Relaxed point defects in Zr3Re10N20 (Pmma)

Each is one defect in a periodic cell, named by the atoms that it adds and removes. Nearby atoms may have rearranged, and its site needn't be the most stable one. Unless it was free, the lattice is the bulk crystal's, which may come from another functional.

One N vacancy (N79Re40Zr12), relaxed in r2SCAN:
131
Lattice="0 0 9.8268 10.9042 0 0 21.8083 14.1793 0" pbc="T T T"
Zr 5.443 2.745 0.01
Zr 10.882 2.745 0.004
Zr 21.786 11.434 0.004
Zr 27.251 11.434 0.01
Re 2.712 1.382 0.837
N 6.921 1.42 0.838
N 9.403 1.418 0.838
N 6.928 4.232 0.813
N 9.413 4.226 0.816
Re 13.613 4.276 0.816
Re 13.609 7.09 0.769
N 17.832 9.947 0.813
Re 24.518 9.904 0.816
N 20.317 9.954 0.816
N 20.308 12.761 0.838
Re 24.52 12.797 0.837
N 28.729 12.759 0.838
N 17.856 7.09 0.863
N 20.344 7.09 0.906
N 1.486 0 1.645
N 3.935 0 1.648
N 12.371 2.843 1.613
N 14.859 2.846 1.618
N 12.366 5.69 1.629
N 14.861 5.701 1.604
Re 19.085 5.654 1.643
N 14.861 8.479 1.604
Re 19.085 8.526 1.643
N 23.27 8.489 1.629
N 23.275 11.336 1.613
N 25.763 11.333 1.618
Re 8.161 0 1.671
Re 8.163 2.835 1.671
Re 19.067 11.344 1.671
Zr 16.272 7.09 2.471
Zr 11.036 7.09 2.62
Re 2.708 0 3.252
N 6.935 0 3.276
N 9.384 0 3.278
N 6.916 2.841 3.306
N 9.402 2.838 3.307
Re 13.61 2.84 3.254
N 9.407 5.69 3.285
Re 13.59 5.65 3.26
N 17.828 5.693 3.267
Re 13.59 8.529 3.26
N 17.828 8.487 3.267
N 20.311 8.489 3.285
N 17.82 11.338 3.306
N 20.306 11.341 3.307
Re 24.515 11.339 3.254
N 3.947 1.42 4.085
Re 8.158 1.379 4.089
N 12.368 1.416 4.082
N 12.339 4.241 4.107
N 14.85 4.21 4.134
Re 8.161 4.271 4.099
N 14.82 7.09 4.068
Re 19.065 7.09 4.116
Re 19.065 9.909 4.099
N 23.243 9.938 4.107
N 25.755 9.969 4.134
N 23.272 12.763 4.082
N 25.755 12.759 4.085
Re 29.966 12.8 4.089
Zr 10.9 2.748 4.902
Zr 5.424 2.753 4.91
Zr 21.804 11.432 4.902
Zr 27.232 11.427 4.91
Re 2.705 1.378 5.749
N 9.399 1.42 5.749
N 6.921 4.226 5.732
N 9.404 4.222 5.729
Re 13.604 4.267 5.738
Re 13.652 7.09 5.715
N 20.308 7.09 5.748
Re 24.508 9.912 5.738
N 17.825 9.953 5.732
N 20.308 9.957 5.729
N 20.303 12.759 5.749
Re 24.513 12.801 5.749
N 6.918 1.42 5.751
N 17.835 7.09 5.759
N 28.726 12.76 5.751
N 12.361 2.832 6.531
N 14.851 2.83 6.529
Re 19.072 5.644 6.55
N 12.364 5.681 6.542
Re 19.072 8.535 6.55
N 23.268 8.498 6.542
N 23.265 11.348 6.531
N 25.756 11.349 6.529
N 1.48 0 6.565
N 3.931 0 6.561
Re 8.16 0 6.582
Re 8.161 2.831 6.583
N 14.88 5.638 6.56
N 14.88 8.541 6.56
Re 19.065 11.349 6.583
Zr 10.937 7.09 7.306
Zr 16.311 7.09 7.33
Re 2.709 0 8.168
N 6.937 0 8.19
N 9.385 0 8.188
N 6.92 2.843 8.223
N 9.408 2.837 8.219
Re 13.611 2.83 8.164
Re 13.623 5.64 8.189
N 9.414 5.695 8.184
N 17.838 5.705 8.192
Re 13.623 8.539 8.189
N 17.838 8.474 8.192
N 20.319 8.485 8.184
N 17.824 11.336 8.223
N 20.312 11.342 8.219
Re 24.515 11.349 8.164
N 3.952 1.421 9
Re 8.162 1.379 9
N 12.372 1.418 9.003
N 12.365 4.225 9.013
N 14.86 4.221 9.016
Re 8.17 4.275 9.011
N 12.376 7.09 8.961
N 14.865 7.09 8.971
Re 19.074 9.905 9.011
N 23.269 9.954 9.013
N 25.765 9.959 9.016
N 23.276 12.761 9.003
N 25.761 12.758 9
Re 29.97 12.801 9
Re 19.094 7.09 9.053
